Relaxed point defects in CdZn4O5 (Cc)

Each is one defect in a periodic cell, named by the atoms that it adds and removes. Nearby atoms may have rearranged, and its site needn't be the most stable one. Unless it was free, the lattice is the bulk crystal's, which may come from another functional.

One O vacancy (Cd8O39Zn32), relaxed in r2SCAN:
79
Lattice="-3.2953 0 -10.6139 -9.9289 -5.7217 -5.2946 -9.9289 5.7217 -5.2946" pbc="T T T"
Cd -18.558 1.152 -18.699
O -15.03 0.919 -16.622
O -16.523 -1.946 -16.485
O -18.24 0.94 -16.486
Zn -18.173 -0.951 -15.964
Zn -14.894 -0.922 -15.959
Zn -16.595 1.856 -15.919
O -18.356 -0.903 -13.98
O -14.724 -0.875 -13.978
O -10.062 1.948 -13.975
O -16.519 1.725 -13.933
O -11.508 -0.961 -13.818
O -11.539 4.848 -13.822
O -13.167 -3.809 -13.737
O -13.234 1.924 -13.749
Zn -11.451 -4.663 -13.265
Zn -9.911 -2.05 -13.322
Cd -16.536 -1.885 -13.275
Zn -13.2 -1.884 -13.273
Zn -18.191 0.923 -13.265
Zn -13.184 3.844 -13.278
Zn -9.907 3.794 -13.309
Zn -14.86 0.94 -13.201
Zn -11.585 0.972 -13.22
O -11.527 -4.572 -11.282
O -9.768 -2.01 -11.343
O -13.396 -1.939 -11.311
O -18.019 0.887 -11.273
O -5.112 0.914 -11.324
O -9.774 3.723 -11.327
O -13.384 3.769 -11.312
O -6.59 -1.952 -11.198
O -14.892 0.921 -11.194
O -11.559 1.123 -11.246
O -16.566 -1.93 -11.079
O -8.295 0.926 -11.079
Zn -13.233 -3.784 -10.653
Zn -4.968 -0.934 -10.656
Cd -11.558 -0.978 -10.628
Zn -8.235 -0.992 -10.629
Zn -13.258 1.926 -10.624
Zn -6.642 1.882 -10.573
Cd -11.563 4.772 -10.646
Zn -9.875 -3.802 -10.505
Zn -14.917 -0.972 -10.546
Zn -18.17 -0.937 -10.514
Zn -16.506 1.851 -10.478
Zn -9.904 1.928 -10.524
O -13.107 -3.706 -8.669
O -8.406 -0.932 -8.66
O -4.806 -0.882 -8.674
O -14.886 -1.02 -8.571
O -6.562 1.731 -8.597
O -13.214 1.939 -8.641
O -9.905 -3.783 -8.506
O -9.936 1.939 -8.513
O -11.605 -0.936 -8.439
O -11.631 4.786 -8.447
Zn -11.581 -4.737 -7.972
Zn -8.28 0.921 -8.007
Zn -11.634 0.982 -7.979
Zn -13.249 -1.876 -7.887
Zn -9.955 -1.868 -7.912
Cd -6.592 -1.92 -7.941
Zn -4.887 0.93 -7.899
Zn -13.224 3.759 -7.887
Zn -9.962 3.855 -7.933
O -8.112 0.853 -6.022
O -9.893 4.002 -5.954
O -9.896 -1.736 -5.939
O -4.93 0.9 -5.887
O -6.642 -1.985 -5.73
Cd -9.926 -3.834 -5.324
Zn -4.984 -0.995 -5.269
Cd -9.913 1.896 -5.335
Zn -6.581 1.874 -5.33
Zn -8.244 -0.939 -5.22
O -4.964 -1.148 -3.295
Cd -4.953 0.952 -2.658
